Relaxed structures from a DFT study of an adatom of C on free-standing monolayer h-BN

They can include metastable forms and reference structures, such as a clean host or a free molecule. Learned potentials proposed many of the starting structures, and made any amorphous part.

A slab (B81CN81, charge +1, net moment 1 μB), relaxed in r2SCAN+rVV10:
163
Lattice="22.4948 0 0 -11.2474 19.4811 0 0 0 16" pbc="T T F"
N 14.996 1.444 7.05
B 13.745 2.166 7.05
B 16.24 2.168 7.05
N 13.747 3.608 7.049
N 16.245 3.608 7.048
B 14.994 4.331 7.049
N 14.996 5.772 7.049
B 5.024 0.01 7.118
B 7.51 0.004 7.069
B 10.003 0.002 7.056
B 12.497 0.001 7.053
B 14.992 0.002 7.054
B 17.484 0.003 7.065
B 19.968 0.008 7.114
N 5.005 1.447 7.1
N 7.502 1.445 7.063
N 10 1.444 7.053
N 12.498 1.444 7.051
N 17.494 1.444 7.055
N 19.994 1.444 7.091
B 3.772 2.184 7.121
B 6.263 2.173 7.073
B 8.756 2.168 7.055
B 11.25 2.167 7.051
B 18.733 2.172 7.065
B 21.225 2.184 7.117
N -1.252 3.61 7.089
N 1.251 3.606 7.138
N 3.754 3.613 7.094
N 6.253 3.61 7.064
N 8.751 3.609 7.053
N 11.249 3.608 7.051
N 18.744 3.609 7.056
B -0.003 4.338 7.106
B 2.507 4.338 7.106
B 5.01 4.338 7.072
B 7.506 4.334 7.056
B 10.002 4.331 7.052
B 12.498 4.33 7.05
B 17.49 4.333 7.05
B 19.987 4.337 7.066
N -2.501 5.773 7.061
N 0 5.771 7.083
N 2.501 5.772 7.084
N 5.002 5.774 7.065
N 7.501 5.773 7.054
N 10 5.772 7.052
N 12.498 5.772 7.051
N 17.495 5.772 7.05
B -3.753 6.497 7.055
B -1.252 6.497 7.068
B 1.251 6.498 7.08
B 3.754 6.498 7.07
B 6.254 6.497 7.058
B 8.752 6.494 7.053
B 11.249 6.493 7.051
B 13.746 6.493 7.05
B 16.244 6.494 7.05
N -3.75 7.936 7.055
N -1.25 7.936 7.063
N 1.25 7.935 7.07
N 3.75 7.936 7.064
N 6.25 7.937 7.057
N 8.749 7.936 7.053
N 11.248 7.935 7.052
N 13.747 7.935 7.051
N 16.246 7.936 7.051
B -5 8.657 7.053
B -2.501 8.659 7.058
B 0 8.66 7.065
B 2.501 8.66 7.066
B 5.001 8.659 7.06
B 7.5 8.657 7.056
B 9.999 8.655 7.053
B 12.498 8.654 7.052
B 14.996 8.655 7.052
N -4.999 10.1 7.055
N -2.5 10.101 7.058
N 0 10.101 7.062
N 2.5 10.101 7.063
N 4.999 10.101 7.06
N 7.499 10.1 7.057
N 9.998 10.098 7.055
N 12.497 10.098 7.053
N 14.997 10.099 7.053
B -3.749 10.821 7.058
B -1.25 10.823 7.061
B 1.25 10.823 7.063
B 3.749 10.823 7.062
B 6.249 10.82 7.06
B 8.748 10.816 7.058
B 11.247 10.814 7.057
B 13.747 10.814 7.056
B 16.247 10.818 7.056
N -6.249 12.263 7.061
N -3.75 12.266 7.061
N -1.251 12.266 7.061
N 1.25 12.266 7.062
N 3.75 12.266 7.063
N 6.249 12.265 7.064
N 8.747 12.262 7.065
N 11.247 12.261 7.065
N 13.747 12.261 7.063
B -4.998 12.983 7.065
B -2.499 12.987 7.062
B 0 12.987 7.062
B 2.499 12.987 7.063
B 4.998 12.985 7.066
B 7.497 12.981 7.07
B 9.995 12.973 7.073
B 12.497 12.971 7.074
B 14.998 12.976 7.069
N -7.498 14.426 7.089
N -5.001 14.431 7.076
N -2.501 14.431 7.065
N -0.001 14.431 7.061
N 2.5 14.431 7.062
N 5 14.431 7.069
N 7.499 14.429 7.084
N 9.995 14.423 7.095
N 12.496 14.424 7.101
B -6.246 15.145 7.096
B 6.245 15.149 7.08
B 8.743 15.141 7.106
B 11.242 15.123 7.122
B 13.75 15.125 7.119
B -3.747 15.151 7.073
B -1.249 15.152 7.062
B 1.249 15.152 7.06
B 3.748 15.151 7.065
N -6.252 16.597 7.123
N -3.751 16.597 7.076
N -1.25 16.596 7.061
N 1.25 16.596 7.058
N 3.75 16.596 7.062
N 6.25 16.595 7.082
N 8.749 16.594 7.138
B -4.991 17.318 7.096
B -2.496 17.318 7.065
B 0.001 17.317 7.057
B 2.498 17.317 7.058
B 4.994 17.317 7.067
B 7.489 17.315 7.104
N -4.994 18.762 7.088
N -2.497 18.761 7.061
N 0.001 18.76 7.055
N 2.499 18.76 7.054
N 4.997 18.76 7.06
N 7.495 18.76 7.086
N -0.002 1.448 7.204
N 2.508 1.454 7.188
B 1.258 2.185 7.192
N -8.748 16.587 7.19
N 11.242 16.583 7.19
B -7.486 17.31 7.176
B 9.983 17.299 7.192
N -7.49 18.764 7.189
N 9.991 18.759 7.2
B 2.578 0.051 7.27
B 22.404 0.052 7.284
B 12.492 17.223 7.271
N -9.968 18.744 7.568
C -10.164 18.854 8.952

A slab (B81CN81, charge +1, net moment 1 μB), relaxed in r2SCAN+rVV10:
163
Lattice="22.4948 0 0 -11.2474 19.4811 0 0 0 16" pbc="T T F"
N 7.506 5.778 6.932
N 10.006 5.774 6.942
B 6.259 6.502 6.947
B 8.758 6.497 6.93
N 6.251 7.94 6.94
N 8.753 7.938 6.928
B 7.501 8.657 6.931
B 10.003 8.655 6.944
N 7.496 10.098 6.933
N 9.999 10.098 6.949
B 6.244 10.817 6.948
B 8.745 10.812 6.94
N 8.741 12.254 6.949
B 10.006 0.004 7.025
B 12.499 0.002 7.015
B 14.994 0.001 7.032
N 10.006 1.446 6.992
N 12.504 1.444 7.003
N 15.003 1.442 7.038
N 7.512 1.451 7.045
B 8.764 2.172 6.991
B 11.257 2.168 6.986
B 13.753 2.166 7.017
N 6.262 3.619 7.006
N 8.759 3.612 6.957
N 11.257 3.609 6.971
N 13.755 3.607 7.014
B 7.515 4.339 6.957
B 10.01 4.333 6.953
B 12.506 4.33 6.988
B 15.003 4.329 7.042
B 5.021 4.352 7.033
N 5.007 5.783 6.985
N 12.505 5.772 6.985
N 15.004 5.771 7.04
B 3.753 6.499 7.029
B 11.256 6.494 6.961
B 13.754 6.493 7.012
N 3.748 7.937 7.003
N 11.253 7.936 6.962
N 13.752 7.936 7.017
B 2.497 8.658 7.035
B 4.999 8.659 6.966
B 12.502 8.655 6.994
N 2.494 10.1 7.023
N 4.995 10.099 6.965
N 12.5 10.1 7.011
B 1.244 10.822 7.049
B 3.744 10.821 6.993
B 11.249 10.814 6.988
N 1.242 12.266 7.046
N 3.742 12.264 6.995
N 6.242 12.261 6.953
N 11.246 12.26 7.017
B 2.492 12.986 7.021
B 4.991 12.982 6.976
B 7.489 12.975 6.956
B 9.988 12.962 6.992
N 2.492 14.43 7.022
N 4.991 14.427 6.987
N 7.489 14.422 6.98
N 9.981 14.406 7.033
B 3.74 15.15 7.006
B 6.237 15.145 6.992
B 8.731 15.131 7.035
B 1.242 15.152 7.042
N 1.244 16.596 7.036
N 3.743 16.594 7.013
N 6.241 16.591 7.019
B -0.004 17.318 7.047
B 2.493 17.317 7.022
B 4.988 17.315 7.021
N 0.002 18.761 7.026
N 2.5 18.76 7.021
N 4.997 18.758 7.04
B 7.518 0.011 7.102
B 17.487 0 7.085
N 17.504 1.44 7.11
B 6.278 2.184 7.091
B 16.25 2.165 7.073
N 3.77 3.636 7.149
N 16.255 3.605 7.076
B 17.501 4.327 7.115
N 2.502 5.772 7.114
N 17.503 5.768 7.102
B -3.745 6.49 7.123
B 1.251 6.495 7.129
B 16.251 6.492 7.069
N -3.747 7.933 7.106
N -1.25 7.931 7.117
N 1.248 7.933 7.082
N 16.25 7.935 7.069
B -4.997 8.657 7.091
B -2.5 8.657 7.108
B -0.002 8.658 7.092
B 15 8.656 7.05
N -5.001 10.103 7.103
N -2.504 10.101 7.103
N -0.005 10.1 7.076
N 14.998 10.102 7.072
B -6.25 10.823 7.108
B -3.753 10.825 7.113
B -1.255 10.824 7.091
B 13.748 10.817 7.063
N -3.759 12.272 7.135
N -1.258 12.268 7.094
N 13.745 12.265 7.119
B -2.507 12.991 7.123
B -0.007 12.988 7.071
B 12.495 12.972 7.111
N -2.511 14.436 7.135
N -0.009 14.432 7.069
B -1.257 15.154 7.097
N -1.258 16.598 7.083
N 8.732 16.582 7.11
B -2.503 17.321 7.112
B 7.478 17.31 7.077
N -2.495 18.764 7.069
N 7.492 18.754 7.117
B 18.749 2.163 7.182
N 18.755 3.6 7.173
B -2.493 4.322 7.211
B 2.511 4.341 7.209
N -2.492 5.762 7.164
N 0.005 5.763 7.186
B -1.247 6.49 7.155
N -6.256 12.272 7.154
B -5.007 12.993 7.172
B 14.991 12.987 7.184
N -5.015 14.444 7.224
N 12.489 14.422 7.219
B 11.219 15.094 7.176
B -3.757 15.157 7.187
N -3.762 16.604 7.191
N -4.983 18.77 7.224
B 8.721 19.478 7.238
N 20.008 1.433 7.276
N 5.03 1.468 7.265
B 3.808 2.229 7.335
N -1.236 3.591 7.303
B 0.007 4.329 7.283
N -7.512 14.439 7.293
B -6.26 15.161 7.311
B -5.001 17.326 7.278
B 9.955 17.282 7.285
B 5.06 0.032 7.372
B -1.242 2.157 7.385
N 1.262 3.603 7.355
B 13.735 15.138 7.369
N 11.194 16.53 7.351
N -6.273 16.617 7.402
N 9.973 18.739 7.366
N 0.025 1.417 7.603
B 1.279 2.189 7.581
N -8.782 16.595 7.632
B -7.499 17.336 7.613
N 2.576 1.541 7.689
B 12.396 17.136 7.727
N -7.428 18.802 7.696
B 11.141 19.478 7.665
B 2.828 0.242 8.14
N -10.275 18.547 8.238
C -9.372 18.913 9.072

A slab (B81CN81, charge +1, net moment 1 μB), relaxed in HSE06:
163
Lattice="22.4557 0 0 -11.2278 19.4472 0 0 0 16" pbc="T T F"
B 11.237 2.164 6.943
N 8.742 3.606 6.926
N 11.237 3.603 6.923
B 7.5 4.331 6.937
B 9.992 4.326 6.907
B 12.484 4.323 6.947
N 7.492 5.767 6.896
N 9.988 5.764 6.89
N 12.484 5.763 6.947
B 6.246 6.49 6.92
B 8.742 6.485 6.881
B 11.237 6.483 6.916
N 6.239 7.926 6.897
N 8.737 7.924 6.874
N 11.234 7.923 6.924
B 4.989 8.643 6.931
B 7.488 8.642 6.878
B 9.986 8.641 6.9
N 4.985 10.082 6.917
N 7.483 10.081 6.879
N 9.983 10.082 6.916
B 6.233 10.799 6.894
B 8.731 10.794 6.901
N 3.735 12.243 6.947
N 6.231 12.24 6.903
N 8.727 12.234 6.924
B 4.982 12.96 6.926
B 7.477 12.954 6.923
N 4.983 14.403 6.941
B 9.987 0.004 7.004
B 12.477 0.002 6.973
B 14.968 0.001 7
N 9.988 1.443 6.961
N 12.482 1.442 6.958
N 14.977 1.441 7.012
B 8.747 2.168 6.972
B 13.729 2.162 6.981
N 6.25 3.613 7.017
N 13.732 3.602 6.982
B 14.977 4.322 7.032
N 4.997 5.773 6.986
N 14.978 5.761 7.04
B 3.746 6.487 7.04
B 13.73 6.482 6.997
N 3.74 7.922 6.993
N 13.729 7.923 7.015
B 2.492 8.643 7.035
B 12.481 8.641 6.98
N 2.489 10.082 7.006
N 12.479 10.083 7.014
B 1.242 10.804 7.044
B 3.737 10.802 6.954
B 11.23 10.796 6.982
N 1.239 12.244 7.029
N 11.228 12.24 7.031
B 9.971 12.94 6.996
B 2.487 12.963 6.983
N 2.487 14.405 6.979
N 7.476 14.398 6.962
B 1.239 15.126 7.011
B 3.733 15.124 6.96
B 6.226 15.119 6.964
B 8.716 15.105 7.048
N 1.241 16.567 6.999
N 3.737 16.565 6.97
N 6.23 16.563 7.002
B -0.005 17.288 7.021
B 2.489 17.287 6.979
B 4.98 17.285 6.993
N 0.001 18.728 6.993
N 2.495 18.727 6.978
N 4.989 18.726 7.02
B 7.504 0.011 7.121
B 17.456 0 7.09
N 7.498 1.448 7.054
N 17.474 1.438 7.125
B 6.266 2.181 7.116
B 16.222 2.161 7.07
N 16.227 3.599 7.083
B 5.012 4.344 7.055
B 17.471 4.319 7.147
N 17.472 5.758 7.143
B 16.223 6.481 7.094
N 1.246 7.92 7.11
N 16.222 7.921 7.105
B -4.989 8.642 7.145
B -0.002 8.643 7.128
B 14.974 8.641 7.075
N -0.005 10.083 7.098
N 14.971 10.084 7.112
B -1.253 10.805 7.125
B 13.724 10.799 7.094
N -1.256 12.247 7.118
B -0.008 12.966 7.069
N -0.01 14.407 7.058
N 9.963 14.381 7.06
B -1.256 15.128 7.102
N -1.257 16.57 7.079
N 8.716 16.553 7.141
B -2.5 17.291 7.126
B 7.466 17.28 7.089
N -2.491 18.731 7.072
N 7.479 18.722 7.14
B 18.716 2.159 7.222
N 3.764 3.631 7.204
N 18.722 3.594 7.221
N -2.488 5.752 7.229
N 2.498 5.762 7.154
B -3.739 6.478 7.179
B -1.245 6.479 7.219
B 1.249 6.484 7.174
N -3.741 7.919 7.166
N -1.247 7.918 7.172
B -2.496 8.642 7.166
N -4.993 10.085 7.163
N -2.499 10.084 7.156
B -6.24 10.805 7.164
B -3.747 10.807 7.172
N 13.721 12.244 7.167
N -6.245 12.251 7.22
N -3.752 12.251 7.192
B -4.998 12.971 7.236
B -2.503 12.969 7.161
B 12.473 12.951 7.152
B 14.964 12.965 7.249
N -2.507 14.412 7.166
B -3.751 15.132 7.233
B 11.198 15.066 7.23
N -3.756 16.575 7.229
N 19.973 1.431 7.33
N 5.023 1.468 7.32
B -2.489 4.314 7.274
B 2.507 4.335 7.268
N 0.006 5.753 7.25
N -5.006 14.419 7.288
N 12.467 14.397 7.278
B -4.992 17.297 7.33
B 9.934 17.25 7.342
N -4.973 18.738 7.268
B 8.703 19.443 7.285
B 5.054 0.033 7.432
B 3.805 2.228 7.405
N -1.234 3.585 7.376
N 1.262 3.597 7.431
B 0.007 4.321 7.355
N -7.499 14.414 7.367
B -6.249 15.136 7.382
B 13.71 15.112 7.442
N 11.171 16.498 7.422
N 9.951 18.705 7.431
B -1.24 2.153 7.455
N -6.262 16.59 7.473
N 0.025 1.414 7.681
B 1.279 2.186 7.666
N -8.768 16.566 7.711
B -7.484 17.308 7.692
B 11.113 19.443 7.742
N 2.58 1.546 7.786
B 12.369 17.099 7.808
N -7.406 18.773 7.781
B 2.835 0.247 8.229
N -10.272 18.509 8.319
C -9.359 18.872 9.126

A slab (B81CN81, net moment 2 μB), relaxed in HSE06:
163
Lattice="22.4557 0 0 -11.2278 19.4472 0 0 0 16" pbc="T T F"
N 11.228 3.602 7.05
N 9.98 5.762 7.05
B 11.228 6.482 7.049
B 0 12.965 7.05
N 0 14.405 7.049
B 4.993 0.001 7.128
B 7.486 0 7.078
B 9.98 0 7.055
B 12.473 0.001 7.057
B 14.965 0.001 7.084
B 17.453 0.004 7.144
N 4.992 1.441 7.131
N 7.486 1.441 7.078
N 9.98 1.441 7.054
N 12.474 1.441 7.055
N 14.969 1.441 7.081
N 17.463 1.442 7.137
B 6.238 2.161 7.099
B 8.732 2.161 7.063
B 11.227 2.161 7.052
B 13.721 2.162 7.065
B 16.215 2.163 7.102
N 3.744 3.603 7.132
N 6.238 3.602 7.09
N 8.733 3.601 7.06
N 13.722 3.602 7.061
N 16.217 3.602 7.09
N 18.712 3.603 7.132
B -2.494 4.322 7.135
B 2.497 4.324 7.131
B 4.991 4.322 7.1
B 7.485 4.321 7.07
B 9.98 4.322 7.052
B 12.474 4.322 7.053
B 14.969 4.323 7.07
B 17.464 4.323 7.1
N -2.495 5.762 7.102
N 0 5.763 7.111
N 2.496 5.764 7.099
N 4.991 5.763 7.081
N 7.485 5.762 7.061
N 12.475 5.762 7.05
N 14.97 5.763 7.062
N 17.465 5.763 7.081
B -3.742 6.483 7.083
B -1.247 6.483 7.096
B 1.248 6.483 7.094
B 3.743 6.483 7.081
B 6.238 6.482 7.066
B 8.733 6.482 7.053
B 13.723 6.483 7.054
B 16.218 6.483 7.066
N -3.742 7.923 7.067
N -1.247 7.923 7.074
N 1.248 7.924 7.073
N 3.743 7.923 7.065
N 6.238 7.923 7.057
N 8.733 7.922 7.052
N 11.228 7.923 7.051
N 13.723 7.923 7.053
N 16.218 7.923 7.058
B -4.99 8.643 7.06
B -2.495 8.643 7.065
B 0 8.643 7.067
B 2.495 8.643 7.064
B 4.99 8.642 7.058
B 7.485 8.642 7.055
B 9.98 8.642 7.054
B 12.475 8.643 7.054
B 14.971 8.643 7.056
N -4.99 10.084 7.055
N -2.495 10.084 7.056
N 0 10.084 7.056
N 2.495 10.084 7.054
N 4.99 10.083 7.055
N 7.485 10.083 7.058
N 9.98 10.083 7.062
N 12.476 10.083 7.062
N 14.971 10.084 7.058
B -6.237 10.804 7.059
B -3.742 10.804 7.055
B -1.247 10.804 7.054
B 1.247 10.804 7.053
B 3.742 10.803 7.054
B 6.237 10.802 7.059
B 8.733 10.802 7.067
B 11.228 10.802 7.07
B 13.723 10.803 7.066
N -6.238 12.245 7.065
N -3.742 12.244 7.055
N -1.247 12.245 7.05
N 1.248 12.245 7.05
N 3.742 12.244 7.056
N 6.237 12.243 7.068
N 8.733 12.243 7.083
N 11.228 12.243 7.09
N 13.723 12.244 7.08
B -7.485 12.965 7.081
B -4.99 12.965 7.063
B -2.495 12.965 7.053
B 2.495 12.964 7.055
B 4.99 12.963 7.068
B 7.484 12.96 7.086
B 9.981 12.961 7.103
B 12.476 12.963 7.099
N -7.485 14.406 7.099
N -4.99 14.405 7.071
N -2.495 14.405 7.054
N 2.495 14.405 7.058
N 4.99 14.405 7.08
N 7.483 14.401 7.108
N 9.98 14.402 7.138
N 12.476 14.403 7.131
B -8.731 15.126 7.133
B -6.237 15.126 7.093
B -3.742 15.126 7.065
B -1.248 15.125 7.051
B 1.247 15.125 7.054
B 3.742 15.125 7.073
B 6.236 15.123 7.106
B 8.73 15.113 7.145
N -6.236 16.566 7.108
N -3.742 16.566 7.069
N -1.247 16.566 7.052
N 1.247 16.566 7.055
N 3.742 16.566 7.079
N 6.237 16.566 7.128
B -7.483 17.288 7.148
B -4.989 17.287 7.091
B -2.495 17.286 7.06
B -0.001 17.286 7.052
B 2.493 17.287 7.066
B 4.987 17.286 7.105
N -4.988 18.727 7.096
N -2.494 18.727 7.062
N -0.001 18.727 7.052
N 2.493 18.727 7.066
N 4.985 18.727 7.107
B 2.503 0 7.233
N 2.499 1.443 7.226
N 19.957 1.444 7.233
B 1.251 2.167 7.235
B 3.744 2.161 7.163
B 18.709 2.166 7.166
N -1.247 3.602 7.172
N 1.25 3.606 7.163
B 0.002 4.323 7.151
B 11.231 15.119 7.166
N -8.732 16.566 7.169
N 8.728 16.556 7.193
N 11.229 16.561 7.233
B -9.972 17.292 7.249
B 7.479 17.283 7.178
N -7.479 18.727 7.16
N 7.474 18.728 7.193
B 19.918 0.021 7.285
N 0.006 1.457 7.314
B -1.238 2.165 7.25
B 9.977 17.238 7.285
N -9.963 18.724 7.313
N 9.945 18.706 7.453
B 0.046 0.026 7.558
C 10.342 18.934 8.951

A slab (B81CN81, net moment 2 μB), relaxed in HSE06:
163
Lattice="22.4557 0 0 -11.2278 19.4472 0 0 0 16" pbc="T T F"
B 9.98 0 7.05
N -2.495 14.405 7.05
N -1.247 16.566 7.046
N 0 18.727 7.048
B 4.993 0.001 7.104
B 7.486 0 7.067
B 12.475 0 7.056
B 14.968 0.001 7.086
B 17.458 0.002 7.14
N 4.992 1.441 7.109
N 7.486 1.441 7.073
N 9.98 1.441 7.053
N 12.475 1.441 7.054
N 14.969 1.441 7.08
N 17.463 1.442 7.129
B 3.746 2.162 7.131
B 6.239 2.161 7.093
B 8.733 2.161 7.065
B 11.228 2.161 7.054
B 13.722 2.161 7.065
B 16.216 2.162 7.098
B 18.708 2.166 7.143
N -1.247 3.602 7.147
N 1.25 3.604 7.144
N 3.744 3.602 7.127
N 6.239 3.602 7.099
N 8.733 3.601 7.072
N 11.228 3.601 7.058
N 13.722 3.602 7.062
N 16.217 3.602 7.086
N 18.711 3.604 7.118
B -2.496 4.323 7.125
B 0.001 4.323 7.14
B 2.497 4.324 7.133
B 4.992 4.322 7.114
B 7.486 4.322 7.089
B 9.98 4.322 7.068
B 12.475 4.322 7.06
B 14.969 4.322 7.071
B 17.464 4.324 7.095
N -2.495 5.763 7.105
N 0 5.763 7.122
N 2.496 5.763 7.125
N 4.991 5.763 7.115
N 7.486 5.762 7.096
N 9.98 5.762 7.076
N 12.475 5.762 7.064
N 14.97 5.763 7.066
N 17.465 5.763 7.082
B -3.743 6.483 7.087
B -1.247 6.483 7.108
B 1.248 6.483 7.119
B 3.744 6.483 7.119
B 6.238 6.483 7.108
B 8.733 6.482 7.09
B 11.228 6.482 7.073
B 13.723 6.483 7.065
B 16.217 6.483 7.07
N -3.742 7.923 7.075
N -1.247 7.923 7.093
N 1.248 7.923 7.108
N 3.743 7.923 7.116
N 6.238 7.923 7.113
N 8.733 7.923 7.1
N 11.228 7.923 7.082
N 13.723 7.923 7.068
N 16.218 7.923 7.065
B -4.99 8.643 7.067
B -2.495 8.643 7.078
B 0 8.643 7.095
B 2.495 8.643 7.11
B 4.99 8.643 7.116
B 7.485 8.643 7.111
B 9.98 8.642 7.097
B 12.475 8.643 7.079
B 14.97 8.643 7.067
N -4.99 10.084 7.062
N -2.495 10.084 7.068
N 0 10.084 7.084
N 2.495 10.084 7.103
N 4.99 10.083 7.116
N 7.485 10.083 7.119
N 9.98 10.083 7.109
N 12.476 10.083 7.088
N 14.971 10.083 7.07
B -6.237 10.804 7.066
B -3.742 10.804 7.061
B -1.247 10.804 7.071
B 1.248 10.804 7.089
B 3.743 10.804 7.109
B 6.238 10.803 7.121
B 8.733 10.802 7.121
B 11.228 10.802 7.106
B 13.723 10.803 7.083
N -6.237 12.244 7.068
N -3.742 12.244 7.056
N -1.247 12.244 7.061
N 1.248 12.244 7.08
N 3.743 12.244 7.105
N 6.237 12.243 7.125
N 8.733 12.243 7.133
N 11.228 12.243 7.121
N 13.724 12.243 7.093
B -7.485 12.964 7.085
B -4.99 12.965 7.062
B -2.495 12.965 7.055
B 0 12.965 7.066
B 2.495 12.965 7.09
B 4.99 12.964 7.116
B 7.485 12.962 7.135
B 9.981 12.962 7.139
B 12.476 12.962 7.115
N -7.485 14.405 7.094
N -4.99 14.405 7.063
N 0 14.405 7.058
N 2.495 14.405 7.083
N 4.99 14.405 7.117
N 7.484 14.402 7.145
N 12.477 14.402 7.13
B -8.732 15.124 7.122
B -6.237 15.125 7.082
B -3.742 15.125 7.056
B -1.247 15.125 7.05
B 1.248 15.125 7.067
B 3.742 15.125 7.099
B 6.237 15.124 7.136
N -8.732 16.566 7.137
N -6.237 16.566 7.089
N -3.742 16.566 7.056
N 1.248 16.566 7.06
N 3.742 16.566 7.094
N 6.237 16.566 7.142
B -7.483 17.286 7.117
B -4.989 17.286 7.074
B -2.495 17.286 7.05
B 0 17.286 7.05
B 2.494 17.286 7.074
B 4.988 17.286 7.117
N -7.482 18.727 7.123
N -4.989 18.727 7.079
N -2.495 18.727 7.052
N 2.494 18.727 7.068
N 4.987 18.727 7.11
B 2.503 0.002 7.155
B 19.927 0.019 7.249
N 0.004 1.447 7.189
N 2.498 1.442 7.154
N 19.957 1.447 7.179
B -1.247 2.165 7.179
B 1.253 2.166 7.164
N 9.98 14.402 7.16
B 8.731 15.118 7.166
B 11.23 15.118 7.161
N 8.729 16.559 7.19
N 11.232 16.56 7.188
B -9.976 17.284 7.177
B 7.482 17.284 7.177
N -9.973 18.727 7.185
N 7.478 18.727 7.176
B 0.033 0.019 7.257
B 9.98 17.248 7.26
N 9.98 18.727 7.308
C 9.981 18.723 8.954

A slab (B81CN81, charge +2), relaxed in HSE06:
163
Lattice="22.4557 0 0 -11.2278 19.4472 0 0 0 16" pbc="T T F"
B 12.475 4.324 6.849
N 12.475 5.762 6.842
B 11.229 6.481 6.85
B 13.721 6.481 6.85
B 9.99 0.004 6.911
B 12.475 0.003 6.908
N 9.983 1.442 6.888
N 12.475 1.442 6.882
N 14.968 1.442 6.929
B 8.745 2.167 6.907
B 11.232 2.165 6.87
B 13.719 2.165 6.889
N 8.736 3.603 6.889
N 11.229 3.602 6.852
N 13.722 3.602 6.866
N 16.215 3.603 6.923
B 7.497 4.329 6.921
B 9.986 4.325 6.862
B 14.964 4.325 6.881
B 17.453 4.33 6.95
N 7.488 5.763 6.911
N 9.982 5.763 6.858
N 14.969 5.762 6.865
N 17.463 5.763 6.922
B 6.246 6.488 6.946
B 8.738 6.484 6.884
B 16.212 6.484 6.885
B 18.704 6.489 6.948
N -3.744 7.923 6.929
N 6.24 7.923 6.946
N 8.734 7.922 6.896
N 11.228 7.922 6.862
N 13.722 7.922 6.856
N 16.217 7.922 6.88
B -2.498 8.645 6.95
B 7.488 8.641 6.929
B 9.982 8.638 6.89
B 12.475 8.637 6.869
B 14.969 8.638 6.872
B 17.463 8.642 6.903
N -4.991 10.082 6.909
N -2.496 10.083 6.942
N 9.98 10.081 6.924
N 12.475 10.08 6.901
N 14.97 10.081 6.894
B -3.742 10.8 6.93
B 11.227 10.79 6.937
B 13.723 10.79 6.918
B 16.219 10.794 6.914
N -3.743 12.243 6.945
N -1.247 16.567 6.947
B 0.003 17.288 6.934
N -2.49 18.729 6.947
N 0.002 18.728 6.912
N 2.494 18.728 6.94
B 7.509 0.007 6.984
B 14.96 0.004 6.96
N 7.491 1.443 6.96
N 17.459 1.444 7.024
B 6.262 2.175 7.009
B 16.205 2.168 6.955
N 6.243 3.605 6.978
N 18.707 3.605 7.017
B 5.008 4.338 7.02
B 19.941 4.34 7.046
N -2.499 5.766 7.001
N 4.994 5.765 6.991
B -1.254 6.491 7.018
B 3.75 6.491 7.017
N -1.249 7.922 6.985
N 1.248 7.922 7.016
N 3.744 7.923 6.996
B -0.001 8.646 6.993
B 2.497 8.646 7.001
B 4.994 8.645 6.973
N 0 10.083 6.976
N 2.496 10.083 6.991
N 4.991 10.083 6.981
N 7.486 10.082 6.955
B -1.248 10.804 6.957
B 1.248 10.805 6.982
B 3.743 10.804 6.99
B 6.238 10.8 6.982
B 8.732 10.794 6.961
N -6.237 12.239 6.951
N -1.248 12.244 6.956
N 1.248 12.244 6.977
N 3.744 12.244 6.999
N 6.239 12.243 7.013
N 8.732 12.239 7.013
N 11.227 12.238 6.999
N 13.723 12.238 6.974
B 9.975 12.94 7.044
B 12.476 12.936 7.029
B 14.976 12.941 6.994
B -4.986 12.955 6.966
B -2.493 12.962 6.954
B 0.001 12.964 6.964
B 2.495 12.964 6.989
B 4.988 12.962 7.017
B 7.482 12.954 7.04
N -4.99 14.404 7.009
N -2.495 14.406 6.965
N 0 14.406 6.959
N 2.496 14.406 6.988
N 4.991 14.406 7.037
B -3.734 15.121 6.994
B -1.244 15.125 6.956
B 1.248 15.126 6.966
B 3.739 15.125 7.01
N -3.741 16.567 7.008
N 1.248 16.567 6.951
N 3.742 16.567 7.003
B -2.484 17.288 6.964
B 2.492 17.288 6.963
B 4.979 17.288 7.039
N 4.984 18.729 7.018
B 17.44 0.008 7.06
N 5 1.445 7.112
B 18.687 2.176 7.065
N -1.256 3.613 7.132
N 3.75 3.611 7.106
B -0.009 4.343 7.143
B 2.506 4.342 7.131
N -0.001 5.763 7.072
N 2.497 5.763 7.068
B 1.248 6.492 7.054
N -7.479 14.394 7.074
N 7.486 14.403 7.095
N 9.976 14.394 7.134
N 12.476 14.394 7.132
B -6.224 15.107 7.08
B 6.23 15.12 7.08
N 6.236 16.567 7.098
B -4.967 17.284 7.076
N -4.978 18.728 7.065
N 7.471 18.728 7.149
B 5.046 0.016 7.154
B 19.901 0.017 7.226
N 19.95 1.446 7.17
B 3.785 2.199 7.177
B 21.164 2.204 7.217
N 1.248 3.606 7.216
B 8.72 15.106 7.16
B 11.216 15.069 7.201
B 13.738 15.068 7.168
N -6.233 16.563 7.154
N 8.73 16.564 7.242
B 7.462 17.284 7.167
B 1.252 2.207 7.342
N -8.712 16.543 7.342
B -7.443 17.263 7.29
N -7.455 18.721 7.331
N -0.011 1.471 7.396
N 2.507 1.464 7.361
N 11.214 16.544 7.384
B 9.943 17.26 7.364
N 9.949 18.722 7.407
B 2.686 0.104 7.464
B 22.251 0.12 7.512
B 12.482 17.066 7.478
N -9.945 18.715 7.947
C -10.115 18.782 9.158
